Relaxed point defects in Cu2MoS4 (I-42m)

Each is one defect in a periodic cell, named by the atoms that it adds and removes. Nearby atoms may have rearranged, and its site needn't be the most stable one. Unless it was free, the lattice is the bulk crystal's, which may come from another functional.

One interstitial Cu atom (Cu17Mo8S32, charge +1), relaxed in r2SCAN+rVV10:
57
Lattice="-10.7349 0 0 0 -10.7349 0 -5.3674 -5.3674 10.0857" pbc="T T T"
Cu -8.076 -10.727 0.025
Mo -5.395 -10.706 0
Cu -10.746 -8.066 0.041
Cu -5.38 -8.026 0.025
Mo -10.72 -5.382 0.007
Cu -8.038 -5.372 0.034
S -4.03 -4.016 1.221
S -1.348 -1.339 1.219
S -9.491 -9.484 1.328
S -4.082 -9.438 1.286
S -6.618 -6.611 1.331
S -1.305 -6.643 1.294
S -9.449 -4.069 1.291
S -6.661 -1.288 1.286
Cu -2.701 -2.666 2.464
S -9.354 -12.115 3.758
S -3.999 -12.105 3.806
S -12.14 -9.329 3.765
S -6.773 -9.339 3.771
S -9.343 -6.761 3.756
S -3.994 -6.748 3.765
S -12.136 -3.961 3.81
S -6.769 -3.966 3.774
Mo -8.067 -13.41 5.049
Cu -10.743 -8.041 5.046
Mo -2.694 -8.037 5.049
Cu -8.066 -5.363 5.049
Cu -10.741 -13.358 5.078
Cu -5.388 -13.44 5.089
Cu -13.394 -10.714 5.079
Cu -8.066 -10.731 5.057
Mo -8.06 -8.049 5.055
Cu -5.378 -8.048 5.056
Cu -2.738 -5.361 5.076
Mo -13.433 -13.403 5.158
S -9.353 -9.333 6.344
S -3.973 -9.326 6.347
S -6.774 -6.757 6.342
S -12.14 -6.745 6.332
S -9.36 -3.963 6.333
S -12.13 -12.099 6.389
S -6.783 -12.129 6.351
S -3.997 -3.974 6.39
S -6.609 -9.485 8.745
S -9.499 -6.6 8.749
S -12.068 -14.77 8.832
S -6.647 -14.798 8.79
S -9.468 -12.017 8.793
S -12.039 -9.46 8.792
S -14.819 -6.631 8.787
S -14.787 -12.06 8.85
Cu -8.085 -16.07 10.031
Cu -8.028 -10.742 10.029
Cu -5.346 -8.072 10.03
Cu -10.764 -8.018 10.027
Mo -10.727 -10.714 10.082
Mo -5.388 -5.375 10.078

One interstitial Cu atom (Cu33Mo16S64, charge -1), relaxed in r2SCAN+rVV10:
113
Lattice="0 -10.7349 -10.0857 -10.7349 0 -10.0857 10.7349 0 -10.0857" pbc="T T T"
S -1.397 -9.335 -26.51
Cu 0.001 -8.049 -25.219
S -3.97 -9.342 -23.93
S 1.396 -9.339 -23.933
S -1.393 -6.765 -23.926
S -6.652 -9.45 -21.452
S -1.287 -9.453 -21.46
S 4.072 -9.439 -21.456
S -4.072 -6.691 -21.457
S 1.298 -6.666 -21.455
S -1.301 -4.066 -21.456
Cu 2.67 -10.726 -20.178
Mo 5.356 -10.724 -20.159
Cu 8.049 -10.653 -20.168
Cu -5.369 -8.065 -20.164
Cu 0.01 -8.067 -20.177
Cu 5.358 -8.038 -20.178
Cu -2.68 -5.451 -20.168
Mo 0.013 -5.381 -20.157
Cu 2.698 -5.379 -20.177
Cu -2.683 -2.686 -20.168
Cu 0.083 -2.689 -20.167
S -4.074 -9.454 -18.884
S 1.283 -9.454 -18.881
S -9.441 -9.443 -18.895
S 6.652 -9.417 -18.885
S -6.66 -6.662 -18.895
S -1.282 -6.687 -18.884
S 4.087 -6.651 -18.881
S -4.068 -4.069 -18.883
S 1.319 -4.086 -18.884
S -1.299 -1.301 -18.882
S -6.763 -9.339 -16.423
S -1.395 -9.342 -16.414
S 3.973 -9.34 -16.416
S -9.338 -6.764 -16.422
S -3.97 -6.767 -16.424
S 1.396 -6.763 -16.417
S 6.763 -6.76 -16.413
S -6.767 -3.971 -16.424
S -1.398 -3.97 -16.425
S 3.975 -3.973 -16.413
S -3.97 -1.397 -16.424
S 1.4 -1.396 -16.424
Mo -8.051 -8.051 -15.135
Cu -5.368 -8.053 -15.134
Mo -2.684 -8.051 -15.132
Cu 0.001 -8.05 -15.129
Mo 2.684 -8.051 -15.13
Cu 5.367 -8.051 -15.128
Mo 8.051 -8.051 -15.131
Cu -8.053 -5.368 -15.134
Cu -2.684 -5.367 -15.137
Cu 2.683 -5.368 -15.129
Cu 8.054 -5.367 -15.125
Cu -5.368 -2.684 -15.137
Mo -2.684 -2.683 -15.135
Cu 0 -2.683 -15.137
Mo 2.683 -2.684 -15.132
Cu 5.367 -2.681 -15.125
Cu -2.684 0 -15.137
Cu 2.685 0.001 -15.134
S -3.973 -9.336 -13.84
S 1.397 -9.338 -13.84
S -6.763 -6.763 -13.847
S -1.397 -6.759 -13.846
S 3.97 -6.764 -13.84
S -9.337 -3.974 -13.84
S -3.973 -3.973 -13.848
S 1.392 -3.971 -13.846
S 6.764 -3.971 -13.838
S -6.761 -1.397 -13.845
S -1.395 -1.394 -13.849
S 3.968 -1.394 -13.84
S -1.293 -9.415 -11.372
S -4.078 -6.652 -11.375
S 1.287 -6.655 -11.368
S -6.65 -4.08 -11.374
S -1.295 -4.073 -11.376
S 4.047 -4.075 -11.372
S -9.412 -1.296 -11.371
S -4.07 -1.298 -11.376
S 1.284 -1.29 -11.375
S 6.672 -1.306 -11.371
Mo 0.011 -10.727 -10.115
Cu 0.003 -8.04 -10.08
Mo -5.362 -5.365 -10.086
Cu -2.685 -5.364 -10.088
Mo -0.005 -5.363 -10.091
Cu 2.672 -5.371 -10.08
Mo 5.358 -5.378 -10.115
Cu -5.361 -2.688 -10.087
Cu -0.004 -2.683 -10.088
Cu 5.284 -2.682 -10.083
Cu -8.037 0 -10.078
Mo -5.36 -0.008 -10.091
Cu -2.68 -0.007 -10.087
Mo -0.004 -0.006 -10.086
S -1.292 -6.651 -8.799
S -4.075 -4.078 -8.796
S 1.283 -4.076 -8.799
S -6.648 -1.294 -8.798
S -1.29 -1.293 -8.796
S 4.049 -1.284 -8.8
S -1.396 -3.972 -6.33
S -3.971 -1.396 -6.329
S 1.393 -1.395 -6.327
Mo -2.684 -2.684 -5.042
Cu 0 -2.686 -5.039
Mo 2.684 -2.684 -5.045
Cu -2.686 0 -5.039
Cu 2.684 0 -5.042
S -1.396 -1.396 -3.753

One interstitial Cu atom (Cu33Mo16S64, atomic moments summing to 0.9 μB), relaxed in r2SCAN+rVV10:
113
Lattice="0 -10.7349 -10.0857 -10.7349 0 -10.0857 10.7349 0 -10.0857" pbc="T T T"
S -1.396 -9.338 -26.504
Cu -2.685 -10.733 -25.214
Cu 2.684 -10.733 -25.214
Cu -0.001 -8.05 -25.214
S -3.973 -9.338 -23.924
S 1.394 -9.339 -23.925
S -1.395 -6.761 -23.925
S -1.285 -9.454 -21.457
S -6.651 -9.45 -21.452
S 4.076 -9.443 -21.454
S -4.079 -6.679 -21.454
S 1.293 -6.66 -21.453
S -1.3 -4.067 -21.462
Cu -8.043 -10.727 -20.159
Cu 2.676 -10.725 -20.176
Mo 5.357 -10.724 -20.16
Cu 8.049 -10.662 -20.164
Cu -5.374 -8.059 -20.159
Cu 0.009 -8.064 -20.174
Cu 5.358 -8.043 -20.176
Cu -2.686 -5.437 -20.167
Mo 0.013 -5.381 -20.155
Cu 2.697 -5.377 -20.174
Cu -2.683 -2.685 -20.166
Cu 0.069 -2.682 -20.166
S -4.077 -9.451 -18.877
S 1.284 -9.454 -18.875
S -9.44 -9.439 -18.884
S 6.648 -9.425 -18.881
S -6.662 -6.661 -18.884
S -1.281 -6.681 -18.883
S 4.087 -6.651 -18.875
S -4.064 -4.062 -18.864
S 1.313 -4.086 -18.883
S -1.305 -1.303 -18.863
S -6.764 -9.338 -16.419
S -1.396 -9.339 -16.415
S 3.972 -9.339 -16.417
S -9.337 -6.765 -16.417
S -3.97 -6.765 -16.417
S 1.398 -6.765 -16.414
S 6.765 -6.764 -16.414
S -6.764 -3.971 -16.418
S -1.397 -3.97 -16.416
S 3.973 -3.971 -16.415
S -3.971 -1.395 -16.414
S 1.399 -1.397 -16.417
Cu -2.688 -10.733 -15.127
Cu 2.683 -10.734 -15.128
Mo -8.051 -8.051 -15.127
Cu -5.369 -8.051 -15.129
Mo -2.684 -8.05 -15.127
Mo 2.684 -8.051 -15.126
Cu 5.366 -8.05 -15.128
Mo 8.051 -8.05 -15.127
Cu -0.001 -8.05 -15.127
Cu -8.053 -5.367 -15.129
Cu -2.686 -5.366 -15.129
Cu 2.682 -5.366 -15.127
Cu 8.052 -5.366 -15.128
Cu -5.369 -2.683 -15.128
Mo -2.685 -2.682 -15.124
Cu -0.001 -2.682 -15.129
Mo 2.684 -2.683 -15.126
Cu 5.366 -2.68 -15.127
S -3.974 -9.337 -13.838
S 1.394 -9.339 -13.839
S -6.763 -6.761 -13.84
S -1.397 -6.76 -13.84
S 3.971 -6.761 -13.839
S -9.341 -3.972 -13.839
S -3.974 -3.971 -13.839
S 1.393 -3.97 -13.839
S 6.76 -3.972 -13.84
S -6.764 -1.394 -13.84
S -1.395 -1.393 -13.84
S 3.97 -1.392 -13.837
S -1.285 -9.427 -11.367
S -4.076 -6.653 -11.374
S 1.288 -6.655 -11.368
S -6.648 -4.081 -11.371
S -1.29 -4.077 -11.371
S 4.06 -4.081 -11.367
S -9.422 -1.289 -11.367
S -4.072 -1.295 -11.374
S 1.286 -1.291 -11.373
S 6.672 -1.304 -11.381
Mo 0.01 -10.727 -10.094
Cu 0.006 -8.045 -10.075
Mo -5.359 -5.364 -10.082
Cu -2.683 -5.366 -10.082
Mo -0.003 -5.364 -10.083
Cu 2.678 -5.373 -10.075
Mo 5.36 -5.377 -10.094
Cu -5.364 -2.685 -10.083
Cu -0.002 -2.685 -10.082
Cu 5.294 -2.682 -10.078
Mo -5.361 -0.005 -10.085
Cu -2.682 -0.004 -10.083
Mo -0.003 -0.008 -10.082
S -1.289 -6.652 -8.79
S -4.074 -4.076 -8.791
S 1.285 -4.078 -8.79
S -6.649 -1.289 -8.791
S -1.291 -1.293 -8.791
S 4.058 -1.279 -8.795
S -1.397 -3.97 -6.333
S -3.97 -1.396 -6.331
S 1.397 -1.397 -6.329
Mo -2.684 -2.683 -5.043
Cu -0.001 -2.684 -5.042
Mo 2.683 -2.683 -5.042
S -1.395 -1.392 -3.755

One interstitial Cu atom (Cu17Mo8S32, charge +1), loosely relaxed in HSE06:
57
Lattice="-10.7349 0 0 0 -10.7349 0 -5.3674 -5.3674 10.0857" pbc="T T T"
Cu -8.075 -10.725 0.026
Cu -10.746 -8.063 0.039
Cu -5.376 -8.028 0.027
Mo -10.726 -5.376 0.006
Cu -8.038 -5.362 0.036
S -4.059 -4.044 1.232
S -1.322 -1.312 1.23
S -9.522 -9.512 1.327
S -4.102 -9.469 1.289
S -6.59 -6.582 1.327
S -1.281 -6.617 1.294
S -9.482 -4.088 1.293
S -6.635 -1.265 1.286
Cu -2.703 -2.665 2.472
S -9.319 -6.786 3.744
S -9.322 -12.143 3.757
S -3.993 -12.11 3.822
S -12.164 -9.302 3.763
S -6.798 -9.307 3.769
S -3.965 -6.777 3.757
S -12.144 -3.959 3.821
S -6.797 -3.944 3.767
Cu -10.743 -8.034 5.046
Mo -2.693 -8.037 5.05
Cu -8.069 -5.364 5.049
Mo -13.433 -13.405 5.136
Cu -10.737 -13.362 5.08
Mo -8.064 -13.415 5.051
Cu -13.39 -10.712 5.085
Cu -8.063 -10.729 5.058
Mo -8.061 -8.042 5.051
Cu -5.377 -8.042 5.058
Cu -2.741 -5.365 5.081
Cu -5.39 -2.712 5.09
S -9.326 -9.302 6.343
S -12.168 -6.774 6.342
S -6.803 -6.781 6.348
S -9.33 -3.937 6.342
S -6.808 -12.157 6.354
S -12.164 -12.141 6.398
S -3.947 -9.298 6.352
S -3.96 -3.938 6.4
S -6.592 -9.51 8.739
S -9.522 -6.58 8.747
S -12.038 -14.798 8.83
S -6.616 -14.823 8.78
S -14.813 -12.026 8.848
S -9.5 -11.993 8.783
S -12.013 -9.489 8.778
S -14.844 -6.6 8.782
Cu -8.035 -10.744 10.026
Cu -5.353 -8.067 10.025
Cu -10.765 -8.024 10.025
Cu -8.078 -5.338 10.027
Mo -10.757 -16.08 10.085
Mo -10.726 -10.713 10.076
Mo -5.39 -5.376 10.076

One interstitial Cu atom (Cu17Mo8S32, charge -1), relaxed in HSE06:
57
Lattice="-10.7349 0 0 0 -10.7349 0 -5.3674 -5.3674 10.0857" pbc="T T T"
Cu -8.049 -10.711 0.006
Mo -5.376 -10.724 0.01
Cu -2.682 -10.645 0.007
Cu -10.717 -8.056 0.007
Cu -5.39 -8.052 0.003
Cu -2.68 -5.452 0.008
Mo -10.721 -5.382 0.015
Cu -8.046 -5.385 0.007
Cu -10.649 -2.688 0.011
Cu -5.457 -2.685 0.006
Cu -2.682 -2.685 0.015
S -9.469 -9.474 1.295
S -4.102 -9.44 1.295
S -1.261 -6.664 1.298
S -6.627 -6.633 1.295
S -9.439 -4.106 1.299
S -4.088 -4.087 1.291
S -6.659 -1.262 1.296
S -1.278 -1.278 1.292
S -9.31 -12.157 3.738
S -3.946 -12.155 3.744
S -12.157 -9.314 3.743
S -6.787 -9.314 3.743
S -9.31 -6.792 3.735
S -3.944 -6.793 3.736
S -12.16 -3.941 3.745
S -6.789 -3.943 3.743
Cu -5.367 -13.414 5.038
Cu -8.052 -10.736 5.036
Cu -2.687 -10.735 5.04
Mo -8.048 -8.053 5.032
Mo -2.68 -8.051 5.035
Cu -10.73 -8.049 5.032
Cu -5.364 -8.05 5.034
Cu -8.053 -5.37 5.031
Cu -2.687 -5.369 5.032
Cu -10.734 -2.68 5.035
Mo -8.05 -2.685 5.036
Mo -2.684 -2.683 5.038
S -12.155 -12.157 6.33
S -6.792 -12.159 6.335
S -9.31 -9.312 6.328
S -3.942 -9.309 6.334
S -12.151 -6.788 6.326
S -6.788 -6.79 6.327
S -9.313 -3.95 6.327
S -3.945 -3.947 6.329
S -12.014 -14.822 8.798
S -6.642 -14.797 8.79
S -14.821 -12.015 8.808
S -9.453 -12.04 8.799
S -12.04 -9.458 8.792
S -6.653 -9.447 8.804
S -9.443 -6.658 8.809
S -14.794 -6.649 8.8
Mo -10.74 -10.744 10.049
Mo -5.357 -5.361 10.049

One interstitial Cu atom (Cu17Mo8S32, atomic moments summing to 0.9 μB), loosely relaxed in HSE06:
57
Lattice="-10.7349 0 0 0 -10.7349 0 -5.3674 -5.3674 10.0857" pbc="T T T"
Cu -8.071 -10.726 0.013
Mo -5.387 -10.714 0
Cu -0.016 -8.057 0.025
Cu -5.371 -8.031 0.015
Mo -10.73 -5.371 0.009
Cu -8.043 -5.36 0.019
S -4.075 -4.055 1.243
S -1.308 -1.298 1.241
S -9.509 -9.496 1.313
S -4.104 -9.466 1.291
S -6.604 -6.594 1.312
S -1.28 -6.619 1.298
S -9.475 -4.09 1.294
S -6.639 -1.261 1.288
Cu -2.697 -2.671 2.47
S -9.312 -12.137 3.739
S -12.157 -9.294 3.748
S -9.319 -6.783 3.742
S -3.97 -6.783 3.743
S -3.97 -12.135 3.843
S -6.794 -9.31 3.761
S -12.162 -3.939 3.843
S -6.804 -3.949 3.755
Mo -8.063 -13.413 5.041
Cu -8.059 -10.73 5.05
Cu -10.741 -8.033 5.043
Mo -8.06 -8.045 5.046
Mo -2.692 -8.037 5.038
Cu -8.071 -5.364 5.046
Cu -10.719 -13.345 5.068
Cu -13.375 -10.698 5.07
Cu -5.377 -8.044 5.05
Cu -2.756 -5.379 5.07
Cu -5.403 -2.727 5.08
Mo -13.429 -13.406 5.287
S -6.803 -12.157 6.345
S -9.327 -9.306 6.338
S -3.946 -9.301 6.339
S -12.169 -6.772 6.332
S -6.8 -6.78 6.342
S -9.331 -3.933 6.335
S -12.073 -12.052 6.404
S -4.045 -4.025 6.411
S -12.028 -14.806 8.818
S -6.626 -14.825 8.778
S -14.827 -12.013 8.833
S -9.489 -11.991 8.781
S -12.009 -9.482 8.774
S -6.604 -9.497 8.753
S -14.845 -6.609 8.781
S -9.514 -6.59 8.756
Cu -8.076 -16.073 10.036
Cu -8.039 -10.742 10.04
Cu -5.349 -8.063 10.037
Cu -10.77 -8.027 10.033
Mo -10.729 -10.718 10.071
Mo -5.386 -5.37 10.072

Mo in place of one Cu atom (Cu15Mo9S32, charge -1), loosely relaxed in r2SCAN+rVV10:
56
Lattice="-10.7349 0 0 0 -10.7349 0 -5.3674 -5.3674 10.0857" pbc="T T T"
Mo -5.371 -10.727 0.009
Mo -5.335 -5.355 0.014
Cu -2.696 -10.743 0.116
Cu -5.368 -8.043 0.058
Cu -8.011 -5.32 0.077
Mo -10.722 -8.032 0.269
S -6.673 -1.318 1.245
S -6.611 -6.615 1.348
S -9.429 -3.954 1.261
S -4.044 -4.029 1.26
S -1.265 -1.376 1.283
S -9.407 -9.549 1.372
S -4.12 -9.462 1.361
S -1.293 -6.512 1.386
S -9.325 -12.135 3.74
S -12.138 -9.317 3.728
S -9.305 -6.772 3.717
S -3.98 -12.121 3.76
S -6.735 -9.357 3.793
S -3.994 -6.756 3.779
S -12.143 -3.958 3.751
S -6.752 -3.971 3.753
Mo -13.417 -13.405 5.045
Cu -2.675 -10.724 5.028
Mo -8.043 -8.056 5.041
Mo -13.413 -8.042 5.044
Cu -10.724 -8.037 5
Cu -8.042 -5.371 5.029
Cu -2.688 -5.355 5.046
Cu -10.733 -2.675 5.025
Mo -8.052 -2.691 5.037
Cu -5.367 -13.418 5.054
Cu -8.052 -10.745 5.058
Cu -5.363 -8.054 5.091
S -12.116 -12.113 6.319
S -6.773 -12.147 6.346
S -9.356 -9.336 6.314
S -3.942 -9.34 6.349
S -6.778 -6.756 6.344
S -12.104 -6.749 6.308
S -9.352 -3.986 6.31
S -3.961 -3.957 6.345
S -6.621 -9.436 8.671
S -14.835 -6.641 8.677
S -12.014 -14.785 8.81
S -9.419 -12.039 8.839
S -12.007 -9.473 8.787
S -9.413 -6.604 8.807
S -6.691 -14.638 8.964
S -14.765 -12.162 8.95
Cu -8.038 -10.642 10.022
Cu -10.714 -8.039 10.043
Cu -5.37 -8.034 9.957
Cu -13.399 -5.431 10.002
Mo -16.074 -10.652 10.064
Mo -5.37 -5.416 10.066

Mo in place of one Cu atom (Cu15Mo9S32, atomic moments summing to 0.8 μB), loosely relaxed in r2SCAN+rVV10:
56
Lattice="-10.7349 0 0 0 -10.7349 0 -5.3674 -5.3674 10.0857" pbc="T T T"
Mo -10.735 -8.058 0.012
Cu -5.37 -8.06 -0.001
Mo -5.366 -0.005 0.002
Cu -8.025 -5.327 0.063
Cu -2.698 -0.037 0.064
S -9.419 -9.452 1.279
S -4.095 -9.454 1.31
S -6.638 -6.658 1.308
S -1.31 -6.655 1.281
S -4.064 -4.086 1.27
S -9.45 -4.047 1.321
S -6.665 -1.296 1.277
S -1.284 -1.336 1.319
S -9.33 -12.147 3.74
S -12.142 -9.347 3.746
S -9.324 -6.79 3.736
S -12.15 -3.985 3.74
S -3.985 -12.14 3.758
S -6.753 -9.367 3.776
S -3.991 -6.778 3.769
S -6.758 -3.99 3.76
Cu -2.687 -10.746 5.038
Cu -10.735 -8.064 5.025
Mo -8.052 -8.076 5.045
Mo -2.685 -8.062 5.045
Cu -8.053 -5.39 5.036
Cu -2.69 -5.379 5.044
Cu -10.739 -2.699 5.014
Mo -8.057 -2.707 5.038
Mo -2.688 -2.694 5.038
Cu -8.057 -10.757 5.052
Cu -5.37 -8.072 5.07
Cu -5.372 -2.697 5.055
S -6.778 -12.157 6.343
S -12.12 -12.142 6.313
S -9.354 -9.359 6.326
S -3.96 -9.356 6.345
S -12.121 -6.771 6.319
S -6.777 -6.781 6.341
S -9.359 -3.998 6.308
S -3.967 -3.98 6.339
S -6.642 -9.415 8.747
S -12.007 -14.826 8.773
S -6.676 -14.81 8.808
S -14.78 -12.049 8.817
S -9.458 -12.03 8.779
S -12.028 -9.456 8.8
S -14.816 -6.71 8.764
S -9.432 -6.659 8.814
Cu -8.064 -10.696 10.011
Cu -13.395 -5.422 10.016
Mo -16.096 -10.661 10.077
Mo -10.73 -10.745 10.082
Cu -10.736 -8.059 10.083
Cu -5.369 -8.061 10.084
Mo -16.098 -5.459 10.082

Mo in place of one Cu atom (Cu15Mo9S32, charge +2, atomic moments summing to 0.8 μB), loosely relaxed in r2SCAN+rVV10:
56
Lattice="-10.7349 0 0 0 -10.7349 0 -5.3674 -5.3674 10.0857" pbc="T T T"
Mo -0.014 -8.058 0.014
Cu -8.021 -5.358 0.041
Mo -5.361 -5.379 0.002
Mo -5.362 -0.003 0.004
Cu -2.697 -10.759 0.064
S -9.417 -9.425 1.27
S -4.091 -9.448 1.312
S -6.642 -6.667 1.305
S -1.32 -6.68 1.287
S -9.438 -4.074 1.295
S -4.061 -4.086 1.273
S -6.665 -1.292 1.276
S -1.272 -1.319 1.298
S -9.335 -12.145 3.74
S -9.337 -6.787 3.747
S -12.139 -3.979 3.745
S -3.985 -12.135 3.753
S -6.76 -9.367 3.776
S -12.146 -9.342 3.762
S -3.991 -6.775 3.773
S -6.76 -3.992 3.753
Cu -2.691 -10.741 5.041
Cu -10.737 -8.061 5.039
Mo -8.058 -8.079 5.047
Cu -8.049 -5.39 5.033
Cu -2.684 -5.374 5.041
Cu -10.738 -2.691 5.026
Mo -8.057 -2.708 5.032
Cu -5.371 -2.694 5.043
Mo -2.689 -2.687 5.036
Cu -8.057 -10.758 5.051
Cu -5.373 -8.069 5.064
Mo -2.693 -8.056 5.057
S -6.776 -12.159 6.335
S -12.129 -12.135 6.317
S -9.357 -9.364 6.328
S -3.974 -9.353 6.349
S -12.126 -6.764 6.328
S -6.781 -6.784 6.34
S -9.356 -3.998 6.307
S -3.968 -3.977 6.332
S -12.001 -14.827 8.769
S -6.68 -14.788 8.805
S -14.785 -12.092 8.814
S -9.457 -12.028 8.779
S -12.03 -9.455 8.808
S -6.633 -9.442 8.761
S -14.808 -6.696 8.774
S -9.421 -6.662 8.825
Cu -8.067 -10.702 10.018
Cu -13.389 -5.412 10.018
Cu -10.736 -13.427 10.084
Mo -16.095 -10.669 10.079
Cu -16.095 -8.064 10.078
Cu -10.731 -8.058 10.079
Mo -16.093 -5.462 10.074

Mo in place of one Cu atom (Cu15Mo9S32, charge +1), relaxed in HSE06:
56
Lattice="-10.7349 0 0 0 -10.7349 0 -5.3674 -5.3674 10.0857" pbc="T T T"
Mo -0.007 -8.058 0.002
Mo -10.732 -0.083 -0.001
Mo -5.365 -0.004 0.002
Cu -2.705 -10.759 0.062
Cu -8.02 -5.346 0.055
S -4.122 -9.475 1.319
S -9.456 -9.407 1.268
S -1.276 -6.694 1.275
S -6.61 -6.638 1.316
S -9.479 -4.097 1.311
S -4.082 -4.115 1.277
S -6.641 -1.27 1.282
S -1.252 -1.29 1.311
S -9.307 -12.17 3.732
S -3.961 -12.166 3.747
S -12.167 -9.324 3.748
S -9.303 -6.817 3.733
S -12.17 -3.96 3.731
S -6.778 -9.34 3.779
S -3.962 -6.804 3.764
S -6.783 -3.966 3.752
Cu -2.693 -10.747 5.038
Cu -10.735 -8.063 5.03
Cu -8.054 -5.39 5.032
Cu -2.686 -5.379 5.041
Cu -10.738 -2.698 5.013
Mo -8.055 -2.707 5.034
Mo -2.687 -2.694 5.033
Cu -8.061 -10.757 5.053
Mo -13.42 -8.061 5.051
Mo -8.052 -8.074 5.051
Cu -5.368 -8.066 5.073
Cu -5.371 -2.698 5.05
S -12.147 -12.167 6.316
S -6.799 -12.181 6.342
S -9.33 -9.333 6.335
S -12.145 -6.794 6.329
S -9.332 -3.972 6.31
S -3.941 -3.957 6.339
S -3.937 -9.33 6.354
S -6.801 -6.8 6.35
S -11.978 -14.848 8.764
S -6.65 -14.782 8.815
S -14.816 -12.085 8.823
S -9.489 -12.007 8.769
S -12.008 -9.481 8.799
S -6.611 -9.47 8.755
S -14.845 -6.653 8.772
S -9.452 -6.633 8.81
Cu -8.07 -10.715 10.018
Cu -13.388 -5.402 10.027
Cu -10.737 -13.427 10.084
Mo -16.096 -10.671 10.08
Mo -10.73 -10.746 10.084
Cu -10.732 -8.06 10.082
Cu -5.367 -8.061 10.078

Mo in place of one Cu atom (Cu15Mo9S32, atomic moments summing to 0.9 μB), relaxed in HSE06:
56
Lattice="-10.7349 0 0 0 -10.7349 0 -5.3674 -5.3674 10.0857" pbc="T T T"
Mo -10.735 -8.056 0.009
Cu -5.37 -8.06 0
Mo -10.732 -0.084 -0.001
Mo -5.365 -0.005 0
Cu -2.695 -10.757 0.062
Cu -8.029 -5.348 0.058
S -4.123 -9.477 1.317
S -9.453 -9.443 1.277
S -1.275 -6.662 1.279
S -6.609 -6.636 1.315
S -9.471 -4.078 1.321
S -4.083 -4.113 1.273
S -6.645 -1.27 1.276
S -1.259 -1.306 1.322
S -9.304 -12.17 3.733
S -12.168 -9.325 3.741
S -9.301 -6.816 3.728
S -12.174 -3.964 3.734
S -3.962 -12.17 3.751
S -6.776 -9.341 3.778
S -3.964 -6.804 3.763
S -6.78 -3.963 3.755
Cu -2.69 -10.749 5.036
Cu -10.735 -8.064 5.022
Mo -8.052 -8.073 5.047
Mo -2.685 -8.064 5.047
Cu -8.054 -5.389 5.031
Cu -2.689 -5.382 5.044
Cu -10.738 -2.699 5.009
Mo -8.055 -2.705 5.037
Mo -2.687 -2.697 5.037
Cu -8.06 -10.757 5.054
Cu -5.368 -8.068 5.075
Cu -5.37 -2.698 5.059
S -12.144 -12.168 6.315
S -6.802 -12.18 6.347
S -9.331 -9.331 6.332
S -12.144 -6.799 6.326
S -6.803 -6.801 6.348
S -9.334 -3.973 6.31
S -3.938 -3.957 6.346
S -3.934 -9.333 6.35
S -6.622 -9.447 8.748
S -11.978 -14.847 8.766
S -6.646 -14.805 8.814
S -14.819 -12.051 8.814
S -9.488 -12.008 8.772
S -12.011 -9.484 8.799
S -14.839 -6.673 8.764
S -9.451 -6.632 8.81
Cu -8.062 -10.715 10.017
Cu -13.398 -5.398 10.022
Mo -16.097 -10.668 10.079
Mo -10.73 -10.745 10.083
Cu -10.735 -8.06 10.081
Cu -5.369 -8.06 10.083

Mo in place of one Cu atom (Cu15Mo9S32, charge -1), relaxed in HSE06:
56
Lattice="-10.7349 0 0 0 -10.7349 0 -5.3674 -5.3674 10.0857" pbc="T T T"
Mo -5.373 -10.728 0.01
Mo -5.338 -5.356 0.01
Cu -2.696 -10.741 0.108
Cu -5.364 -8.043 0.057
Cu -8.012 -5.327 0.079
Mo -10.721 -8.033 0.249
S -6.656 -1.291 1.249
S -4.066 -4.056 1.258
S -9.45 -3.985 1.276
S -1.245 -1.35 1.291
S -9.437 -9.54 1.356
S -4.142 -9.488 1.362
S -6.585 -6.592 1.351
S -1.262 -6.526 1.369
S -9.298 -12.151 3.74
S -12.167 -9.297 3.725
S -9.284 -6.798 3.714
S -12.17 -3.939 3.743
S -3.953 -12.149 3.752
S -6.757 -9.325 3.792
S -3.965 -6.778 3.777
S -6.772 -3.939 3.753
Mo -13.416 -13.409 5.043
Cu -2.677 -10.727 5.03
Mo -8.044 -8.052 5.045
Mo -13.411 -8.043 5.046
Cu -10.726 -8.041 5
Cu -8.044 -5.369 5.024
Cu -10.732 -2.678 5.017
Mo -8.049 -2.685 5.04
Cu -5.363 -13.411 5.062
Cu -8.05 -10.738 5.063
Cu -5.36 -8.046 5.097
Cu -13.42 -5.356 5.054
S -12.138 -12.143 6.322
S -9.33 -9.306 6.326
S -12.126 -6.779 6.319
S -9.325 -3.957 6.313
S -6.797 -12.167 6.357
S -3.914 -9.314 6.356
S -6.807 -6.777 6.353
S -3.934 -3.93 6.355
S -6.592 -9.464 8.67
S -14.865 -6.614 8.671
S -11.987 -14.807 8.805
S -9.451 -12.014 8.825
S -11.99 -9.502 8.779
S -9.443 -6.582 8.802
S -6.663 -14.644 8.965
S -14.792 -12.156 8.954
Cu -8.038 -10.652 10.016
Cu -10.724 -8.042 10.039
Cu -5.364 -8.036 9.966
Cu -13.404 -5.424 9.996
Mo -16.07 -10.66 10.068
Mo -5.374 -5.411 10.068
